Relaxed structures from a DFT study of F on C's site next to a vacancy of Si in SiC (P63mc)

They can include metastable forms and reference structures, such as a clean host or a free molecule. Learned potentials proposed many of the starting structures, and made any amorphous part.

A periodic cell (C199FSi199, charge -1), relaxed in HSE06:
399
Lattice="15.3642 0 0 -7.6821 13.3058 0 0 0 20.1129" pbc="T T T"
Si 3.072 0.001 -0.002
Si 6.146 0.001 -0.001
Si 4.609 2.662 0
Si 7.682 2.662 -0.001
Si 3.073 5.323 -0.001
Si 6.146 5.323 0
Si 9.218 5.322 0
Si 4.609 7.984 -0.001
Si 7.681 7.984 0
Si 10.753 7.983 -0.002
Si -3.074 10.645 -0.002
Si 3.073 10.645 -0.002
Si 6.145 10.645 0
Si 9.217 10.644 -0.001
C -0.001 0 1.883
C 3.072 0.001 1.885
C 6.145 0.001 1.886
C 9.217 0 1.882
C 12.291 0.001 1.883
C -1.538 2.662 1.88
C 1.535 2.662 1.885
C 4.608 2.662 1.888
C 7.68 2.662 1.885
C 10.754 2.662 1.883
C -3.075 5.324 1.881
C -0.001 5.324 1.883
C 3.073 5.324 1.887
C 6.145 5.323 1.887
C 9.217 5.323 1.885
C -4.611 7.985 1.883
C -1.537 7.986 1.882
C 1.536 7.985 1.885
C 4.609 7.985 1.887
C 7.681 7.984 1.887
C -6.147 10.644 1.884
C -3.074 10.646 1.885
C 0 10.646 1.884
C 3.072 10.645 1.884
C 6.145 10.645 1.886
Si -0.004 1.774 2.51
Si 3.071 1.775 2.512
Si 6.146 1.775 2.516
Si 9.217 1.774 2.513
Si 12.29 1.775 2.513
Si -1.54 4.435 2.508
Si 1.536 4.437 2.508
Si 4.61 4.436 2.515
Si 7.683 4.436 2.517
Si 10.753 4.436 2.515
Si -3.075 7.098 2.51
Si -0.002 7.1 2.508
Si 3.073 7.099 2.514
Si 6.146 7.098 2.516
Si 9.218 7.097 2.517
Si -4.611 9.758 2.515
Si -1.537 9.76 2.513
Si 1.537 9.76 2.514
Si 4.609 9.76 2.517
Si 7.681 9.759 2.517
Si -6.147 12.418 2.512
Si -3.073 12.42 2.514
Si 0 12.42 2.514
Si 3.072 12.42 2.514
Si 6.144 12.42 2.516
C -0.004 1.776 4.401
C 3.07 1.776 4.411
C 6.143 1.775 4.408
C 9.215 1.774 4.4
C 12.29 1.776 4.403
C -1.539 4.437 4.398
C 1.535 4.439 4.405
C 4.608 4.436 4.409
C 7.682 4.436 4.408
C 10.754 4.436 4.402
C -3.075 7.102 4.397
C -0.002 7.104 4.402
C 3.072 7.098 4.408
C 6.145 7.098 4.408
C 9.217 7.097 4.407
C -4.611 9.759 4.405
C -1.537 9.761 4.404
C 1.536 9.76 4.406
C 4.609 9.76 4.408
C 7.68 9.759 4.408
C -6.145 12.418 4.4
C -3.074 12.421 4.406
C -0.002 12.42 4.405
C 3.07 12.419 4.4
C 6.145 12.421 4.404
Si 6.146 0 5.029
Si 9.219 0.002 5.031
Si 12.287 0.002 5.034
Si 1.53 2.66 5.008
Si 4.61 2.662 5.028
Si 7.685 2.661 5.032
Si 10.751 2.66 5.033
Si 13.818 2.661 5.027
Si -3.077 5.328 5.026
Si -0.008 5.331 4.999
Si 3.074 5.325 5.025
Si 6.149 5.324 5.03
Si 9.222 5.322 5.036
Si -4.611 7.984 5.03
Si -1.544 7.989 5.024
Si 1.536 7.989 5.025
Si 4.611 7.988 5.03
Si 7.683 7.986 5.032
Si -6.148 10.646 5.031
Si -3.076 10.646 5.027
Si -0.001 10.648 5.028
Si 3.073 10.65 5.032
Si 6.146 10.651 5.037
Si -7.681 13.304 5.029
Si -4.613 13.302 5.027
C 0.009 0.004 6.898
C 3.071 0.004 6.915
C 6.144 0.001 6.914
C 9.216 0 6.913
C 12.284 0.006 6.897
C 1.526 2.67 6.93
C 4.603 2.661 6.917
C 7.68 2.662 6.915
C 10.751 2.654 6.895
C 13.818 2.663 6.926
C -3.07 5.334 6.893
C -0.003 5.333 6.907
C 3.072 5.323 6.92
C 6.145 5.323 6.916
C 9.221 5.321 6.918
C -1.537 7.989 6.91
C 1.534 7.985 6.912
C 4.608 7.985 6.916
C 7.681 7.984 6.916
C 10.753 7.984 6.913
C -3.074 10.647 6.913
C -0.001 10.646 6.913
C 3.073 10.647 6.914
C 9.216 10.646 6.914
C 6.145 10.652 6.919
Si -0.033 3.555 7.35
Si 1.524 0.875 7.532
Si 4.61 0.883 7.542
Si 7.686 0.888 7.546
Si 10.763 0.894 7.548
Si 6.15 3.548 7.543
Si 3.075 3.551 7.536
Si -1.56 6.214 7.527
Si 1.54 6.218 7.532
Si 4.615 6.214 7.545
Si 7.689 6.209 7.548
Si -3.08 8.872 7.541
Si -0.004 8.876 7.541
Si 3.074 8.878 7.543
Si 6.147 8.879 7.548
Si 9.219 8.872 7.547
Si -4.615 11.529 7.541
Si -1.537 11.532 7.543
Si 1.539 11.537 7.546
Si 13.826 0.863 7.603
Si 9.232 3.542 7.561
Si 12.26 3.564 7.601
Si 10.761 6.205 7.56
Si 7.679 11.543 7.561
Si 4.611 11.551 7.561
F 0.101 3.775 9.257
C 13.837 0.717 9.365
C 1.528 0.876 9.427
C 4.609 0.881 9.437
C 7.678 0.884 9.436
C 10.754 0.887 9.43
C 3.06 3.547 9.436
C 6.132 3.549 9.435
C 9.186 3.538 9.443
C 12.141 3.642 9.363
C -1.547 6.206 9.42
C 1.529 6.2 9.43
C 4.602 6.205 9.437
C 7.678 6.209 9.437
C 10.746 6.246 9.445
C -3.077 8.873 9.433
C -0.005 8.87 9.434
C 3.065 8.858 9.434
C 6.143 8.868 9.437
C 9.218 8.87 9.437
C -4.609 11.523 9.434
C -1.538 11.53 9.435
C 1.532 11.529 9.436
C 4.585 11.511 9.444
C 7.71 11.508 9.447
Si 12.333 0.031 10.036
Si 10.801 2.682 10.036
Si 12.261 5.266 10.046
Si 9.236 0.009 10.052
Si 15.296 0 10.052
Si 4.636 2.647 10.067
Si 7.681 2.659 10.059
Si 3.076 5.33 10.072
Si 6.149 5.323 10.058
Si 9.227 5.313 10.051
Si -0.026 5.485 10.1
Si -1.548 7.994 10.057
Si 1.535 8 10.06
Si 4.61 7.987 10.057
Si 7.681 7.983 10.056
Si 10.744 7.986 10.061
Si -3.07 10.642 10.058
Si 0.002 10.65 10.057
Si 3.071 10.643 10.058
Si 9.215 10.632 10.062
Si 6.142 10.657 10.052
Si -4.594 13.278 10.064
Si -1.526 13.301 10.058
Si 1.762 2.5 10.168
C 9.22 -0.001 11.941
C 12.294 0.001 11.938
C 4.611 2.657 11.948
C 7.68 2.658 11.946
C 10.759 2.661 11.938
C -3.074 5.325 11.941
C 0 5.301 11.921
C 3.074 5.32 11.946
C 6.146 5.32 11.944
C 9.219 5.321 11.943
C -4.609 7.987 11.947
C -1.538 7.979 11.94
C 1.534 7.98 11.942
C 4.608 7.982 11.943
C 7.682 7.982 11.943
C -6.141 10.64 11.949
C -3.072 10.641 11.944
C -0.001 10.642 11.943
C 3.069 10.641 11.945
C 6.146 10.644 11.943
C -7.678 13.299 11.944
C -4.608 13.3 11.946
C -1.536 13.303 11.945
C 1.533 2.659 11.952
C -1.521 2.665 12.077
Si 12.336 1.798 12.538
Si -0.061 1.776 12.559
Si 3.091 1.756 12.595
Si 6.158 1.77 12.577
Si 9.238 1.779 12.562
Si -1.558 4.377 12.551
Si 1.538 4.437 12.574
Si 4.616 4.435 12.576
Si 7.69 4.432 12.569
Si 10.765 4.424 12.562
Si -3.079 7.08 12.567
Si -0.004 7.099 12.572
Si 3.075 7.101 12.574
Si 6.148 7.097 12.57
Si 9.221 7.092 12.569
Si -4.611 9.754 12.576
Si -1.536 9.755 12.572
Si 1.539 9.762 12.573
Si 4.611 9.763 12.568
Si 7.68 9.759 12.569
Si -6.161 12.416 12.572
Si -3.068 12.412 12.575
Si 0.009 12.42 12.57
Si 3.087 12.429 12.561
Si 6.141 12.43 12.564
C 0.027 1.757 14.476
C 3.078 1.772 14.472
C 6.146 1.772 14.467
C 9.216 1.773 14.461
C 12.273 1.762 14.469
C 1.533 4.431 14.459
C 4.609 4.434 14.465
C 7.682 4.434 14.463
C 10.757 4.434 14.464
C -1.536 4.464 14.472
C -3.075 7.1 14.463
C 0.002 7.094 14.459
C 3.073 7.094 14.463
C 6.145 7.095 14.463
C 9.218 7.095 14.464
C -4.608 9.757 14.468
C -1.536 9.756 14.464
C 1.536 9.755 14.464
C 4.609 9.756 14.463
C 7.682 9.756 14.464
C -6.141 12.413 14.466
C -3.071 12.416 14.466
C 0 12.417 14.463
C 3.071 12.415 14.461
C 6.147 12.419 14.465
Si -1.537 2.66 15.033
Si 0.004 0 15.086
Si 9.223 0.001 15.079
Si 12.289 0.007 15.079
Si 1.53 2.65 15.089
Si 4.614 2.66 15.088
Si 7.688 2.659 15.082
Si 10.761 2.654 15.079
Si -3.069 5.323 15.083
Si -0.012 5.32 15.086
Si 3.07 5.319 15.083
Si 6.149 5.322 15.083
Si 9.225 5.318 15.08
Si -4.609 7.981 15.082
Si -1.541 7.98 15.08
Si 1.536 7.983 15.082
Si 4.611 7.985 15.083
Si 7.684 7.983 15.082
Si -6.146 10.643 15.084
Si -3.073 10.641 15.085
Si 0.001 10.644 15.083
Si 3.074 10.648 15.08
Si 6.146 10.65 15.081
Si -4.611 13.298 15.087
Si -1.534 13.303 15.085
C 3.073 -0.001 16.973
C 6.146 -0.001 16.972
C 9.219 0 16.969
C -1.535 2.661 16.954
C 1.541 2.663 16.975
C 4.61 2.661 16.973
C 7.682 2.661 16.971
C 10.752 2.662 16.973
C 0.004 5.323 16.974
C 3.073 5.322 16.97
C 6.145 5.322 16.971
C 9.217 5.322 16.971
C 12.288 5.324 16.974
C -1.535 7.982 16.969
C 1.536 7.982 16.969
C 4.609 7.982 16.97
C 7.681 7.982 16.971
C 10.754 7.982 16.971
C -6.146 10.643 16.973
C -3.072 10.644 16.972
C 0 10.644 16.97
C 3.073 10.643 16.97
C 6.145 10.643 16.971
C 4.609 13.302 16.973
C 7.682 13.3 16.976
Si 1.533 0.886 17.598
Si 4.61 0.886 17.599
Si 7.685 0.887 17.597
Si 10.758 0.888 17.595
Si 13.827 0.891 17.589
Si -0.006 3.545 17.591
Si 3.072 3.548 17.601
Si 6.148 3.548 17.599
Si 9.221 3.548 17.598
Si 12.295 3.545 17.589
Si -1.538 6.206 17.596
Si 1.536 6.208 17.599
Si 4.61 6.209 17.597
Si 7.683 6.209 17.598
Si 10.754 6.207 17.599
Si -3.073 8.868 17.597
Si 0 8.87 17.596
Si 3.073 8.871 17.597
Si 6.146 8.871 17.598
Si 9.218 8.869 17.598
Si -4.611 11.53 17.599
Si -1.536 11.531 17.599
Si 1.538 11.533 17.596
Si 4.61 11.533 17.598
Si 7.68 11.531 17.6
C 1.537 0.887 19.492
C 4.609 0.888 19.492
C 7.682 0.888 19.49
C 10.754 0.887 19.49
C 13.827 0.888 19.487
C -0.001 3.548 19.488
C 3.074 3.549 19.493
C 6.145 3.549 19.492
C 9.217 3.549 19.492
C 12.291 3.548 19.487
C -1.537 6.21 19.49
C 1.538 6.21 19.492
C 4.609 6.21 19.491
C 7.681 6.21 19.492
C 10.753 6.21 19.492
C -3.074 8.87 19.49
C 0 8.871 19.49
C 3.073 8.87 19.49
C 6.145 8.87 19.492
C 9.217 8.87 19.491
C -4.61 11.532 19.492
C -1.537 11.532 19.491
C 1.536 11.531 19.49
C 4.609 11.53 19.492
C 7.681 11.53 19.493
Si 9.219 0.001 20.11
Si 12.291 0.001 20.109
Si 15.362 0 20.109
Si 1.535 2.662 20.108
Si 10.755 2.661 20.109
Si 13.826 2.661 20.106
Si -0.001 5.322 20.107
Si 12.29 5.321 20.107
Si -1.537 7.983 20.109
Si 1.537 7.984 20.111
Si 0.001 10.645 20.111

A periodic cell (C199FSi199, charge +1, net moment 2 μB), relaxed in DD-r2SCAN (15.1% exact exchange):
399
Lattice="15.3472 0 0 -7.6736 13.2911 0 0 0 20.0951" pbc="T T T"
Si 7.673 2.659 -0.002
Si 6.138 5.317 -0.002
Si 9.208 5.316 -0.002
Si -1.534 7.974 -0.001
Si 1.534 7.975 -0.001
Si 0.001 10.632 -0.001
C -0.001 0.001 1.904
C 3.077 0.002 1.877
C 6.14 0.001 1.884
C 9.205 0.002 1.881
C 12.268 0.003 1.875
C 1.539 2.664 1.878
C 4.604 2.659 1.883
C 7.673 2.659 1.883
C 10.74 2.66 1.881
C 13.805 2.665 1.875
C 0 5.317 1.882
C 3.069 5.317 1.885
C 6.138 5.317 1.884
C 9.207 5.317 1.883
C 12.275 5.318 1.881
C -4.604 7.974 1.884
C -1.535 7.974 1.885
C 1.535 7.975 1.885
C 4.604 7.974 1.885
C 7.673 7.974 1.883
C -3.068 10.632 1.885
C 0 10.633 1.885
C 3.069 10.632 1.882
C 6.136 10.626 1.878
C 9.21 10.625 1.877
Si -0.005 1.81 2.467
Si 3.075 1.776 2.504
Si 6.141 1.773 2.511
Si 9.207 1.773 2.513
Si 12.27 1.777 2.51
Si -1.539 4.44 2.511
Si 1.534 4.438 2.511
Si 4.605 4.432 2.511
Si 7.673 4.431 2.512
Si 10.742 4.432 2.513
Si -3.068 7.088 2.512
Si 0 7.089 2.514
Si 3.068 7.09 2.513
Si 6.137 7.087 2.511
Si 9.209 7.086 2.511
Si -4.597 9.741 2.509
Si -1.531 9.745 2.513
Si 1.534 9.746 2.514
Si 4.597 9.743 2.511
Si 7.673 9.74 2.504
Si -6.109 12.388 2.464
Si -3.061 12.402 2.509
Si 0.001 12.405 2.512
Si 3.059 12.404 2.511
Si 6.104 12.39 2.467
C -0.003 1.79 4.391
C 3.07 1.772 4.399
C 6.138 1.772 4.403
C 9.207 1.773 4.402
C 12.273 1.775 4.394
C -1.536 4.43 4.393
C 1.532 4.424 4.406
C 4.603 4.431 4.403
C 7.672 4.431 4.403
C 10.741 4.432 4.402
C -3.069 7.089 4.402
C 0.001 7.086 4.404
C 3.07 7.088 4.405
C 6.138 7.09 4.403
C 9.208 7.09 4.403
C -4.606 9.749 4.403
C -1.534 9.747 4.404
C 1.538 9.747 4.404
C 7.674 9.746 4.399
C 4.609 9.752 4.406
C -6.125 12.397 4.392
C -3.072 12.405 4.403
C 0 12.405 4.402
C 3.069 12.407 4.393
C 6.122 12.399 4.391
Si 15.339 0.005 4.566
Si 3.084 0.012 5.016
Si 6.144 0.001 5.023
Si 9.21 0.002 5.03
Si 12.266 0.025 5.049
Si 1.545 2.658 5.017
Si 4.611 2.662 5.022
Si 7.675 2.659 5.025
Si 10.738 2.661 5.03
Si 13.785 2.656 5.049
Si -0.007 5.313 5.031
Si 3.069 5.317 5.023
Si 6.14 5.316 5.024
Si 9.208 5.315 5.025
Si 12.277 5.314 5.029
Si -4.602 7.97 5.023
Si -1.534 7.972 5.025
Si 1.534 7.975 5.027
Si 4.604 7.975 5.023
Si 7.674 7.967 5.022
Si -3.065 10.63 5.024
Si 0.003 10.633 5.025
Si 3.069 10.641 5.031
Si 6.144 10.624 5.017
Si 9.205 10.614 5.016
C 9.197 0.005 6.911
C 1.513 2.623 6.903
C 4.601 2.657 6.908
C 7.668 2.66 6.909
C 10.734 2.663 6.908
C -1.543 2.776 6.869
C 0.007 5.313 6.912
C 3.065 5.311 6.908
C 6.136 5.318 6.908
C 9.204 5.32 6.909
C 12.267 5.324 6.911
C -4.603 7.979 6.907
C -1.532 7.972 6.909
C 1.536 7.974 6.909
C 4.606 7.981 6.908
C 7.673 7.978 6.908
C -6.132 10.638 6.906
C -3.067 10.631 6.909
C 0.003 10.632 6.909
C 3.076 10.628 6.912
C 6.158 10.669 6.903
C 4.498 13.24 6.87
C -4.606 13.283 6.906
C -1.538 13.288 6.907
F -7.411 13.14 7.056
Si 4.627 0.89 7.543
Si 7.675 0.888 7.539
Si 10.757 0.895 7.541
Si 3.076 3.548 7.544
Si 6.141 3.547 7.539
Si 9.208 3.545 7.538
Si 12.277 3.528 7.541
Si -1.538 6.195 7.537
Si 1.53 6.203 7.541
Si 4.605 6.202 7.54
Si 7.672 6.199 7.539
Si 10.742 6.2 7.539
Si 9.216 8.839 7.543
Si -3.063 8.855 7.54
Si 0.002 8.86 7.539
Si 3.067 8.864 7.541
Si 6.139 8.854 7.544
Si -1.527 11.516 7.54
Si 1.54 11.525 7.537
Si 1.674 0.947 7.611
Si -0.03 3.525 7.552
Si 7.691 11.368 7.611
Si -4.585 11.508 7.552
Si 4.606 11.555 7.552
C 1.54 0.881 9.43
C 4.605 0.885 9.429
C 7.671 0.887 9.428
C 10.736 0.889 9.428
C 0.001 3.547 9.432
C 3.066 3.542 9.428
C 6.136 3.545 9.427
C 9.205 3.546 9.428
C 12.271 3.549 9.428
C -1.535 6.202 9.428
C 1.535 6.203 9.429
C 4.603 6.203 9.427
C 7.672 6.205 9.427
C 10.741 6.204 9.428
C -3.068 8.859 9.428
C 0 8.86 9.428
C 3.069 8.86 9.429
C 6.139 8.864 9.428
C 9.21 8.861 9.429
C -4.6 11.516 9.433
C -1.533 11.519 9.428
C 1.535 11.52 9.428
C 4.603 11.517 9.432
C 7.681 11.516 9.43
C 13.811 0.887 9.574
Si 9.21 0.003 10.048
Si 12.274 0.007 10.034
Si 15.333 0.008 10.049
Si 7.674 2.659 10.05
Si 10.743 2.658 10.049
Si 13.805 2.658 10.034
Si 9.208 5.315 10.05
Si 12.276 5.314 10.048
Si -1.532 7.971 10.05
Si 0.004 10.632 10.05
Si 1.526 2.674 10.061
Si 4.606 2.66 10.054
Si -0.002 5.318 10.05
Si 3.067 5.32 10.051
Si 6.138 5.317 10.051
Si -4.6 7.97 10.053
Si 1.534 7.975 10.05
Si 4.6 7.975 10.051
Si 7.673 7.972 10.054
Si -6.123 10.624 10.066
Si -3.059 10.627 10.055
Si 3.067 10.634 10.05
Si 6.121 10.632 10.061
Si -4.588 13.282 10.066
Si -1.528 13.29 10.053
C 3.071 -0.001 11.938
C 6.139 0 11.934
C 9.206 0 11.933
C -1.536 2.667 11.937
C 1.535 2.656 11.935
C 4.604 2.658 11.933
C 7.672 2.659 11.933
C 10.741 2.659 11.933
C -3.071 5.319 11.933
C 0 5.318 11.934
C 3.069 5.316 11.932
C 6.138 5.317 11.932
C 9.207 5.317 11.933
C -4.604 7.975 11.934
C -1.534 7.975 11.933
C 1.535 7.975 11.933
C 4.605 7.975 11.932
C 7.674 7.975 11.933
C -6.137 10.632 11.938
C -3.068 10.632 11.935
C 0 10.633 11.933
C 3.068 10.632 11.934
C 6.141 10.634 11.935
C -7.664 13.285 11.935
C 4.596 13.288 11.937
Si -0.007 1.774 12.559
Si 3.07 1.774 12.565
Si 6.141 1.772 12.562
Si 9.209 1.772 12.561
Si 12.278 1.772 12.557
Si -1.537 4.433 12.563
Si 1.533 4.433 12.563
Si 4.604 4.431 12.562
Si 7.674 4.43 12.561
Si 10.743 4.43 12.561
Si -3.068 7.087 12.562
Si 0 7.089 12.562
Si 3.068 7.089 12.562
Si 6.138 7.088 12.562
Si 9.209 7.087 12.562
Si -4.6 9.744 12.566
Si -1.532 9.745 12.563
Si 1.535 9.747 12.562
Si 4.601 9.747 12.563
Si 7.673 9.745 12.565
Si -6.136 12.404 12.569
Si -3.065 12.403 12.566
Si 0.002 12.405 12.562
Si 3.067 12.405 12.563
Si 6.134 12.41 12.559
C 0 1.772 14.45
C 6.139 12.406 14.45
C 3.069 1.772 14.452
C 6.138 1.772 14.451
C 9.207 1.772 14.451
C 12.277 1.773 14.45
C -1.535 4.433 14.454
C 1.534 4.43 14.451
C 4.604 4.43 14.451
C 7.673 4.431 14.451
C 10.743 4.431 14.451
C -3.07 7.09 14.452
C 0 7.089 14.452
C 3.069 7.089 14.451
C 6.139 7.089 14.451
C 9.208 7.089 14.451
C -4.604 9.747 14.453
C -1.534 9.747 14.452
C 1.534 9.747 14.452
C 4.604 9.747 14.451
C 7.674 9.747 14.452
C -6.137 12.404 14.455
C -3.069 12.405 14.453
C -0.001 12.405 14.452
C 3.067 12.404 14.454
Si -0.001 0.001 15.07
Si 3.071 0 15.073
Si 6.14 0 15.072
Si 9.207 0 15.071
Si 12.276 0.001 15.069
Si 1.533 2.658 15.07
Si 4.605 2.659 15.071
Si 7.674 2.658 15.071
Si 10.742 2.659 15.069
Si 13.81 2.659 15.069
Si -3.07 5.317 15.071
Si -0.001 5.318 15.072
Si 3.069 5.317 15.071
Si 6.139 5.316 15.071
Si 9.208 5.316 15.071
Si -4.604 7.974 15.072
Si -1.535 7.974 15.072
Si 1.534 7.975 15.072
Si 4.604 7.975 15.071
Si 7.673 7.974 15.071
Si -6.138 10.632 15.073
Si -3.068 10.632 15.072
Si 0 10.633 15.072
Si 3.068 10.633 15.072
Si 6.138 10.634 15.07
C 0 0 16.956
C 3.07 0 16.958
C 6.139 0 16.956
C 9.207 0 16.956
C 12.277 0 16.955
C -1.535 2.659 16.955
C 1.534 2.658 16.956
C 4.604 2.659 16.955
C 7.673 2.659 16.955
C 10.742 2.659 16.954
C -3.07 5.318 16.956
C 0 5.317 16.956
C 3.069 5.317 16.955
C 6.138 5.317 16.956
C 9.208 5.317 16.955
C -4.604 7.975 16.956
C -1.535 7.975 16.956
C 1.534 7.975 16.956
C 4.603 7.975 16.955
C 7.673 7.974 16.955
C -6.139 10.633 16.958
C -3.069 10.633 16.956
C 0 10.633 16.956
C 3.069 10.632 16.956
C 6.139 10.633 16.956
Si 1.534 0.887 17.58
Si 4.606 0.887 17.581
Si 7.673 0.887 17.582
Si 10.741 0.887 17.58
Si 13.811 0.887 17.579
Si -0.001 3.546 17.58
Si 3.07 3.546 17.58
Si 6.139 3.545 17.582
Si 9.207 3.545 17.582
Si 12.276 3.545 17.58
Si -1.535 6.203 17.583
Si 1.534 6.203 17.583
Si 4.604 6.203 17.583
Si 7.673 6.202 17.582
Si 10.742 6.202 17.582
Si -3.069 8.86 17.583
Si 0 8.861 17.584
Si 3.069 8.861 17.583
Si 6.138 8.86 17.58
Si 9.208 8.859 17.581
Si -4.603 11.518 17.581
Si -1.534 11.519 17.583
Si 1.534 11.519 17.583
Si 4.602 11.519 17.58
Si 7.673 11.519 17.58
C 1.534 0.886 19.476
C 4.606 0.888 19.472
C 7.672 0.887 19.473
C 10.74 0.888 19.471
C 13.812 0.886 19.475
C -0.001 3.546 19.472
C 3.071 3.546 19.472
C 6.139 3.545 19.474
C 9.207 3.545 19.473
C 12.275 3.546 19.471
C -1.535 6.203 19.474
C 1.535 6.203 19.474
C 4.604 6.203 19.475
C 7.673 6.202 19.474
C 10.742 6.203 19.473
C -3.07 8.861 19.475
C 0 8.861 19.475
C 3.069 8.86 19.474
C 6.138 8.859 19.472
C 9.208 8.859 19.472
C -4.603 11.518 19.473
C -1.535 11.519 19.475
C 1.534 11.519 19.474
C 4.603 11.519 19.472
C 7.673 11.519 19.476
Si -0.001 0.001 20.082
Si 3.075 0.001 20.082
Si 6.141 0 20.092
Si 9.206 0.001 20.092
Si 12.271 0.001 20.083
Si -1.539 2.664 20.083
Si 1.536 2.664 20.083
Si 4.606 2.66 20.091
Si 10.74 2.66 20.091
Si -3.071 5.318 20.092
Si 0 5.319 20.092
Si 3.069 5.319 20.093
Si -4.603 7.973 20.092
Si 4.602 7.974 20.093
Si 7.673 7.972 20.091
Si -6.137 10.628 20.082
Si -3.067 10.631 20.092
Si 3.067 10.632 20.092
Si 6.135 10.629 20.083
